Relaxed point defects in TlSn2Cl5 (I4/mcm)

Each is one defect in a periodic cell, named by the atoms that it adds and removes. Nearby atoms may have rearranged, and its site needn't be the most stable one. Unless it was free, the lattice is the bulk crystal's, which may come from another functional.

In in place of one Sn atom (Cl40InSn15Tl8, charge -1), relaxed in r2SCAN+rVV10:
64
Lattice="-7.9592 -7.9592 0 7.9592 -7.9592 0 0 0 13.7094" pbc="T T T"
Sn -1.303 -13.274 0
Cl 0.027 -7.867 0.001
Sn 2.537 -6.749 0
Sn -1.407 -5.386 0.002
Cl -3.897 -3.957 0.002
Cl 1.36 -13.366 1.91
Cl -1.431 -10.576 1.907
Cl -5.353 -9.32 1.875
Cl 2.811 -9.134 1.926
Cl -2.656 -6.633 1.889
Cl 5.369 -6.565 1.857
Cl 1.343 -5.288 1.882
Cl -1.315 -2.622 1.88
Tl 3.972 -11.824 3.352
Tl 0.095 -7.983 3.359
Tl 7.929 -7.976 3.394
Tl 3.965 -4 3.396
Cl -1.301 -13.234 4.99
Cl 1.315 -10.619 4.972
Cl -2.69 -9.263 5.003
Cl 5.27 -9.267 4.996
Cl -5.282 -6.675 5.003
Cl 2.669 -6.666 4.993
Cl -1.289 -5.275 4.987
Cl 1.29 -2.683 4.996
Sn 1.398 -13.349 6.848
Sn 2.598 -9.34 6.85
Sn -2.589 -6.551 6.849
Sn 5.373 -6.549 6.848
Sn 1.367 -5.373 6.848
Cl -3.974 -3.983 6.848
Cl 3.986 -3.989 6.85
Sn -1.402 -10.532 6.855
Sn -5.364 -9.346 6.854
Cl 0.002 -7.956 6.853
Cl 7.95 -7.95 6.851
Sn -1.385 -2.598 6.852
Cl -1.3 -13.237 8.709
Cl 1.318 -10.62 8.73
Cl -2.692 -9.262 8.702
Cl 5.27 -9.268 8.705
Cl -5.282 -6.666 8.698
Cl 2.669 -6.663 8.706
Cl -1.292 -5.275 8.714
Cl 1.288 -2.686 8.707
Tl 3.966 -11.834 10.343
Tl 0.095 -7.967 10.341
Tl 7.926 -7.968 10.308
Tl 3.968 -4.014 10.309
Cl 1.366 -13.367 11.794
Cl -1.43 -10.572 11.796
Cl -5.351 -9.319 11.825
Cl 2.808 -9.132 11.78
Cl -2.653 -6.627 11.821
Cl 5.367 -6.564 11.848
Cl 1.342 -5.293 11.824
Cl -1.318 -2.626 11.823
Cl -3.983 -11.87 13.705
In 1.234 -10.697 13.703
Sn -2.75 -9.401 13.705
Sn 5.175 -9.392 13.704
Cl -7.904 -7.935 13.702
Sn -5.393 -6.702 13.708
Sn 1.298 -2.679 13.703

In in place of one Sn atom (Cl40InSn15Tl8, charge +1), loosely relaxed in r2SCAN+rVV10:
64
Lattice="-7.9592 -7.9592 0 7.9592 -7.9592 0 0 0 13.7094" pbc="T T T"
Cl -3.893 -11.881 -0.001
Cl -0.018 -7.81 0.004
Sn -5.308 -6.569 -0.001
Sn 2.471 -6.648 -0.001
Sn -1.38 -5.359 -0.001
Cl 1.352 -12.904 1.675
Cl -0.96 -10.592 1.666
Cl 2.403 -9.542 1.701
Cl -5.219 -9.209 1.841
Cl -2.712 -6.682 1.835
Cl 5.178 -6.772 1.891
Cl 1.341 -5.23 1.859
Cl -1.261 -2.63 1.855
Tl 3.901 -4.036 3.45
Tl 0.015 -7.938 3.451
Tl -3.954 -3.96 3.456
Tl -0.058 -0.083 3.461
Cl -1.322 -13.264 4.971
Cl 1.318 -10.617 4.979
Cl -2.647 -9.286 4.951
Cl 5.308 -9.276 4.968
Cl -5.304 -6.625 4.952
Cl 2.663 -6.629 4.966
Cl -1.31 -5.292 4.98
Cl 1.325 -2.656 4.966
Sn 1.364 -13.343 6.85
Sn -2.611 -6.577 6.846
Sn 5.362 -6.566 6.849
Cl -3.964 -3.971 6.849
Cl -3.982 -11.931 6.85
Sn -1.392 -10.562 6.851
Sn 2.588 -9.355 6.852
Sn -5.339 -9.333 6.852
Cl -7.953 -7.962 6.851
Cl 0.01 -7.948 6.851
Sn 1.351 -5.378 6.85
Sn -1.389 -2.618 6.853
Cl -1.321 -13.264 8.727
Cl 1.319 -10.621 8.719
Cl -2.649 -9.285 8.746
Cl 5.306 -9.277 8.735
Cl 2.664 -6.631 8.733
Cl -1.312 -5.292 8.717
Cl 1.326 -2.657 8.737
Cl -5.305 -6.623 8.75
Tl -3.957 -3.973 10.244
Tl -0.06 -0.078 10.239
Tl 0.011 -7.93 10.251
Tl 3.904 -4.044 10.253
Cl 5.173 -6.766 11.809
Cl 1.341 -5.237 11.843
Cl -1.257 -2.632 11.839
Cl -5.208 -9.214 11.86
Cl -2.702 -6.692 11.869
Cl 1.341 -12.9 12.033
Cl -0.978 -10.584 12.027
Cl 2.391 -9.538 11.999
Cl 0.07 -15.838 13.7
Sn -1.571 -13.514 13.706
In 1.105 -10.821 13.705
Sn 5.284 -9.462 13.7
Sn -2.627 -9.295 13.7
Cl -3.838 -3.999 13.697
Sn 1.418 -2.551 13.704

In in place of one Sn atom (Cl40InSn15Tl8, atomic moments summing to 0.8 μB), relaxed in r2SCAN+rVV10:
64
Lattice="-7.9592 -7.9592 0 7.9592 -7.9592 0 0 0 13.7094" pbc="T T T"
Cl 1.344 -13.126 1.814
Cl -1.184 -10.597 1.813
Cl 2.579 -9.366 1.836
Cl -5.286 -9.279 1.857
Cl -2.672 -6.652 1.869
Cl 5.262 -6.687 1.88
Cl 1.354 -5.268 1.867
Cl -1.295 -2.615 1.863
Tl 3.971 -11.917 3.416
Tl 0.016 -7.973 3.414
Tl 3.948 -4.009 3.418
Tl -0.031 -0.034 3.425
Cl -1.313 -13.255 4.98
Cl 1.308 -10.629 4.986
Cl -2.657 -9.269 4.972
Cl 5.305 -9.259 4.977
Cl -5.287 -6.633 4.973
Cl 2.679 -6.634 4.976
Cl -1.303 -5.286 4.989
Cl 1.313 -2.667 4.979
Sn 1.349 -13.366 6.848
Cl -3.963 -11.922 6.85
Sn -2.611 -6.57 6.848
Sn 5.35 -6.58 6.848
Sn 1.345 -5.4 6.848
Cl -3.954 -3.964 6.849
Sn -1.417 -10.571 6.852
Sn -5.362 -9.353 6.853
Sn 2.582 -9.355 6.852
Cl -7.943 -7.943 6.85
Cl 0.02 -7.942 6.85
Sn -1.414 -2.621 6.853
Cl -1.313 -13.256 8.718
Cl 1.309 -10.631 8.715
Cl -2.658 -9.266 8.727
Cl 5.303 -9.257 8.725
Cl -5.285 -6.631 8.725
Cl 2.68 -6.634 8.723
Cl -1.306 -5.288 8.71
Cl 1.312 -2.669 8.724
Tl 3.968 -11.926 10.284
Tl 0.016 -7.963 10.287
Tl 7.927 -7.984 10.276
Tl 3.948 -4.015 10.283
Cl -5.283 -9.277 11.843
Cl -2.67 -6.653 11.832
Cl 5.259 -6.683 11.821
Cl 1.356 -5.273 11.833
Cl -1.294 -2.616 11.834
Cl 1.343 -13.129 11.887
Cl -1.189 -10.597 11.886
Cl 2.577 -9.362 11.866
Sn -1.458 -13.395 13.708
Cl -3.91 -11.891 13.706
In 1.253 -10.674 13.705
Sn -2.646 -9.399 13.704
Sn 5.228 -9.429 13.702
Cl -7.895 -7.904 13.704
Cl 0.016 -7.872 13.708
Sn 2.501 -6.694 13.708
Sn -5.402 -6.602 13.707
Sn -1.406 -5.388 13.708
Cl -3.895 -3.97 13.703
Sn 1.346 -2.604 13.703
